Relaxed structures: R-3c Zr3O(0001) on Im-3m Nb(111)

3 cells of Zr3O(0001) on 4 of Nb(111), with [1-100] along [10-1]; the film is strained by −4.7% and −4.7% in the plane and +3.9% along its normal. The learned potential PET-MAD placed the film on the substrate, for up to three pairs of terminations. DFT then relaxed up to 6 Å on each side of the interface, with the rest of the substrate held and the rest of the film rigid, and the same atoms of each slab alone.

The interface (52 Nb, 15 O and 45 Zr atoms), relaxed in r2SCAN+rVV10:
112
Lattice="9.3175 0 0 -4.6588 8.0692 0 0 0 38.4" pbc="T T F"
Nb 4.655 0.001 6.826
Nb 9.314 0.001 6.826
Nb 2.326 4.036 6.826
Nb 6.985 4.036 6.826
Nb 2.33 1.345 7.52
Nb 6.989 1.345 7.52
Nb 0 5.38 7.52
Nb 4.659 5.38 7.52
Nb 0.002 2.69 8.331
Nb 4.661 2.69 8.331
Nb -2.328 6.724 8.331
Nb 2.331 6.724 8.331
Nb 4.656 0.001 9.394
Nb 9.315 0.001 9.394
Nb 2.327 4.035 9.394
Nb 6.985 4.035 9.394
Nb 2.326 1.345 10.308
Nb 6.985 1.345 10.308
Nb -0.003 5.38 10.308
Nb 4.655 5.38 10.308
Nb -0.002 2.69 11.268
Nb 4.657 2.69 11.268
Nb -2.331 6.724 11.268
Nb 2.328 6.724 11.268
Nb 0 0 12.212
Nb 4.659 0 12.212
Nb -2.329 4.035 12.212
Nb 2.329 4.035 12.212
Nb 6.975 1.341 13.143
Nb -0.003 5.395 13.15
Nb 4.621 5.404 13.137
Nb 2.31 1.357 13.162
Nb -0.001 2.69 14.12
Nb 4.625 2.696 14.119
Nb -2.347 6.758 14.126
Nb 2.309 6.734 14.179
Nb 6.974 4.049 14.911
Nb 4.656 0.007 15.031
Nb 9.301 0.004 15.029
Nb 2.316 4.047 15.032
Nb 6.995 1.281 16.083
Nb 0.059 5.41 16.093
Nb 4.574 5.434 16.06
Nb 2.338 1.343 16.21
Nb -0.105 2.748 16.939
Nb 4.753 2.763 16.907
Nb -2.329 6.621 16.921
Nb 2.348 6.708 17.262
Nb 6.94 4.074 17.518
Nb 4.6 0.062 17.621
Nb 2.306 3.856 17.649
Nb 0.145 0.092 17.651
Zr 6.963 2.13 19.502
Zr -0.69 4.955 19.522
Zr 5.13 5.072 19.503
Zr 0.714 2.232 19.812
Zr 3.905 2.2 19.782
Zr -2.316 7.556 19.81
Zr 2.233 4.904 20.107
Zr 0.787 7.569 20.105
Zr 3.783 7.647 20.069
O -0.95 3.2 21.018
O 3.825 0.453 21.251
O 3.889 5.792 21.281
Zr 6.933 4.089 22.439
Zr 2.265 1.363 22.491
Zr 8.4 1.419 22.471
Zr 0.657 4.011 22.492
Zr 5.373 1.325 22.578
Zr 3.822 4.017 22.584
Zr -0.853 6.733 22.592
Zr 2.349 6.716 22.649
Zr 5.407 6.697 22.561
O 6.94 0.471 23.901
O 2.227 3.135 23.873
O -2.385 5.806 23.901
Zr 0.734 2.227 25.249
Zr 5.393 4.917 25.249
Zr 0.734 7.606 25.249
Zr 6.892 2.228 25.253
Zr 3.813 2.274 25.256
Zr 2.233 4.918 25.253
Zr -0.846 4.963 25.256
Zr -2.426 7.608 25.253
Zr 3.813 7.653 25.256
O 0.71 0.448 26.599
O 5.369 3.138 26.599
O 0.71 5.827 26.599
Zr 2.264 1.313 27.925
Zr 5.337 1.36 27.923
Zr 8.498 1.361 27.924
Zr 0.678 4.049 27.923
Zr 6.923 4.002 27.925
Zr 3.839 4.051 27.924
Zr -0.82 6.741 27.924
Zr 2.264 6.692 27.925
Zr 5.337 6.739 27.923
O 3.817 0.45 29.236
O -0.841 3.14 29.236
O 3.817 5.83 29.236
Zr 3.776 2.24 30.581
Zr 6.94 2.21 30.569
Zr 0.727 2.271 30.573
Zr -0.883 4.929 30.581
Zr 2.281 4.9 30.569
Zr 5.386 4.96 30.573
Zr -2.378 7.59 30.569
Zr 0.727 7.65 30.573
Zr 3.776 7.619 30.581
O 6.919 0.449 31.645
O 2.26 3.139 31.645
O -2.399 5.829 31.645

The strained slab of R-3c Zr3O(0001) alone (15 O and 45 Zr atoms), relaxed in r2SCAN+rVV10:
60
Lattice="9.3175 0 0 -4.6588 8.0692 0 0 0 25.6" pbc="T T F"
Zr 0.769 2.224 6.93
Zr 3.901 2.179 6.902
Zr 7.024 2.234 6.888
Zr -0.758 4.868 6.902
Zr 2.366 4.924 6.888
Zr 5.427 4.913 6.93
Zr -2.293 7.614 6.888
Zr 0.769 7.603 6.93
Zr 3.901 7.558 6.902
O 3.886 0.423 8.261
O -0.772 3.113 8.261
O 3.886 5.803 8.261
Zr 2.351 1.336 9.556
Zr 5.442 1.303 9.565
Zr 8.501 1.329 9.563
Zr -2.308 4.026 9.556
Zr 0.784 3.993 9.565
Zr 3.842 4.018 9.563
Zr -0.817 6.708 9.563
Zr 2.351 6.715 9.556
Zr 5.442 6.683 9.565
O 6.979 0.417 10.915
O 2.32 3.107 10.915
O -2.339 5.797 10.915
Zr 0.792 2.201 12.273
Zr 3.871 2.247 12.279
Zr 6.95 2.202 12.276
Zr -0.787 4.937 12.279
Zr 2.291 4.891 12.276
Zr 5.451 4.89 12.273
Zr -2.367 7.581 12.276
Zr 0.792 7.58 12.273
Zr 3.871 7.627 12.279
O 0.768 0.421 13.622
O 5.427 3.111 13.622
O 0.768 5.801 13.622
Zr -0.761 1.335 14.947
Zr 2.323 1.286 14.948
Zr 5.396 1.333 14.946
Zr 0.737 4.023 14.946
Zr 3.898 4.024 14.947
Zr 6.981 3.976 14.948
Zr -0.761 6.714 14.947
Zr 2.323 6.666 14.948
Zr 5.395 6.713 14.946
O 3.876 0.424 16.259
O -0.783 3.114 16.259
O 3.876 5.804 16.259
Zr 0.786 2.244 17.596
Zr 3.834 2.213 17.604
Zr 6.998 2.184 17.592
Zr -0.824 4.903 17.604
Zr 2.339 4.873 17.592
Zr 5.444 4.934 17.596
Zr -2.32 7.563 17.592
Zr 0.786 7.624 17.596
Zr 3.834 7.593 17.604
O 6.977 0.423 18.668
O 2.319 3.112 18.668
O -2.34 5.802 18.668

The interface (52 Nb, 15 O and 45 Zr atoms), relaxed in r2SCAN+rVV10:
112
Lattice="9.3175 0 0 -4.6588 8.0692 0 0 0 38.4" pbc="T T F"
Nb 4.655 0.001 7.221
Nb 9.314 0.001 7.221
Nb 2.326 4.036 7.221
Nb 6.985 4.036 7.221
Nb 2.33 1.345 7.916
Nb 6.989 1.345 7.916
Nb 0 5.38 7.916
Nb 4.659 5.38 7.916
Nb 0.002 2.69 8.726
Nb 4.661 2.69 8.726
Nb -2.328 6.724 8.726
Nb 2.331 6.724 8.726
Nb 4.656 0.001 9.789
Nb 9.315 0.001 9.789
Nb 2.327 4.035 9.789
Nb 6.985 4.035 9.789
Nb 2.326 1.345 10.704
Nb 6.985 1.345 10.704
Nb -0.003 5.38 10.704
Nb 4.655 5.38 10.704
Nb -0.002 2.69 11.663
Nb 4.657 2.69 11.663
Nb -2.331 6.724 11.663
Nb 2.328 6.724 11.663
Nb 0 0 12.607
Nb 4.659 0 12.607
Nb -2.329 4.035 12.607
Nb 2.329 4.035 12.607
Nb 2.312 1.343 13.519
Nb 6.972 1.368 13.521
Nb -0.001 5.389 13.515
Nb 4.647 5.379 13.573
Nb -0.009 2.698 14.503
Nb 4.673 2.704 14.533
Nb -2.358 6.744 14.54
Nb 2.297 6.72 14.536
Nb 4.646 0.021 15.385
Nb 9.259 0 15.422
Nb 2.343 3.999 15.417
Nb -2.313 4.084 15.422
Nb 2.325 1.303 16.441
Nb 6.942 1.376 16.436
Nb 0.031 5.419 16.432
Nb 4.644 5.392 16.547
Nb -0.004 2.689 17.348
Nb 4.748 2.717 17.509
Nb 2.269 6.66 17.493
Nb -2.38 6.801 17.505
Nb 4.638 0.039 18.03
Nb 9.045 0.086 18.085
Nb 2.363 3.762 18.075
Nb -2.099 4.226 18.09
O 5.958 2.975 19.294
O 1.898 5.474 19.283
O -3.211 7.728 19.296
Zr 1.526 1.703 20.088
Zr 7.696 1.868 20.079
Zr 0.099 4.523 20.103
Zr 4.588 1.826 20.528
Zr -1.538 7.111 20.534
Zr 1.606 7.236 20.515
Zr 3.15 4.556 20.745
Zr 6.139 4.502 20.762
Zr 4.691 7.107 20.759
O 0.003 2.695 21.556
O 4.66 0.01 21.839
O 4.656 5.388 22.107
Zr -0.054 0.97 23.056
Zr 1.524 3.516 23.063
Zr -1.467 3.608 23.056
Zr 3.097 0.91 23.169
Zr 6.218 0.899 23.175
Zr -0.002 6.277 23.172
Zr 4.639 3.585 23.335
Zr -3.095 6.273 23.343
Zr 3.097 6.299 23.333
O 3.048 2.668 24.549
O -1.508 5.346 24.55
O 7.772 0.064 24.551
Zr 1.574 1.78 25.917
Zr 4.653 1.826 25.923
Zr 7.732 1.781 25.92
Zr -0.006 4.516 25.923
Zr 3.073 4.47 25.92
Zr 6.233 4.469 25.917
Zr -1.586 7.16 25.92
Zr 1.574 7.159 25.917
Zr 4.653 7.206 25.923
O 1.547 0.003 27.259
O 6.206 2.693 27.259
O 1.547 5.383 27.259
Zr 0.019 0.918 28.588
Zr 3.104 0.868 28.588
Zr 6.175 0.912 28.585
Zr -1.555 3.558 28.588
Zr 1.516 3.602 28.585
Zr 4.678 3.608 28.588
Zr 3.104 6.248 28.588
Zr -3.143 6.291 28.585
Zr 0.019 6.298 28.588
O 4.654 0.004 29.884
O -0.004 2.694 29.884
O 4.654 5.383 29.884
Zr 1.537 1.808 31.261
Zr 4.649 1.776 31.266
Zr 7.769 1.805 31.258
Zr -0.01 4.466 31.266
Zr 3.11 4.494 31.258
Zr 6.196 4.498 31.261
Zr -1.549 7.184 31.258
Zr 1.537 7.188 31.261
Zr 4.649 7.156 31.266

The strained slab of R-3c Zr3O(0001) alone (15 O and 45 Zr atoms), relaxed in r2SCAN+rVV10:
60
Lattice="9.3175 0 0 -4.6588 8.0692 0 0 0 25.6" pbc="T T F"
O 1.562 0.007 6.841
O 6.221 2.696 6.841
O 1.562 5.386 6.841
Zr 1.54 1.766 7.93
Zr 4.714 1.777 7.926
Zr 7.766 1.849 7.924
Zr 0.055 4.467 7.926
Zr 3.107 4.539 7.924
Zr 6.199 4.456 7.93
Zr 1.54 7.146 7.93
Zr -1.552 7.229 7.924
Zr 4.714 7.157 7.926
O 4.676 0.004 9.294
O 0.017 2.694 9.294
O 4.676 5.384 9.294
Zr -0.002 0.91 10.608
Zr 3.143 0.914 10.605
Zr 6.234 0.883 10.601
Zr -1.516 3.604 10.605
Zr 1.575 3.573 10.601
Zr 4.657 3.6 10.608
Zr -3.083 6.263 10.601
Zr -0.002 6.289 10.608
Zr 3.143 6.294 10.605
O 7.78 0.004 11.958
O 3.122 2.694 11.958
O -1.537 5.384 11.958
Zr 1.592 1.781 13.317
Zr 4.671 1.828 13.323
Zr 7.75 1.782 13.321
Zr 0.012 4.517 13.323
Zr 3.091 4.472 13.321
Zr 6.251 4.471 13.317
Zr -1.568 7.162 13.321
Zr 1.592 7.16 13.317
Zr 4.671 7.207 13.323
O 1.565 0.004 14.659
O 6.224 2.694 14.659
O 1.565 5.384 14.659
Zr 0.037 0.92 15.989
Zr 3.122 0.87 15.989
Zr 6.192 0.913 15.986
Zr -1.537 3.559 15.989
Zr 1.534 3.603 15.986
Zr 4.696 3.609 15.989
Zr 3.122 6.249 15.989
Zr -3.125 6.293 15.986
Zr 0.037 6.299 15.989
O 4.672 0.005 17.284
O 0.014 2.695 17.284
O 4.672 5.385 17.284
Zr 1.555 1.809 18.661
Zr 4.667 1.778 18.667
Zr 7.787 1.806 18.658
Zr 0.008 4.467 18.667
Zr 3.128 4.496 18.658
Zr 6.213 4.499 18.661
Zr -1.531 7.185 18.658
Zr 1.555 7.189 18.661
Zr 4.667 7.157 18.667
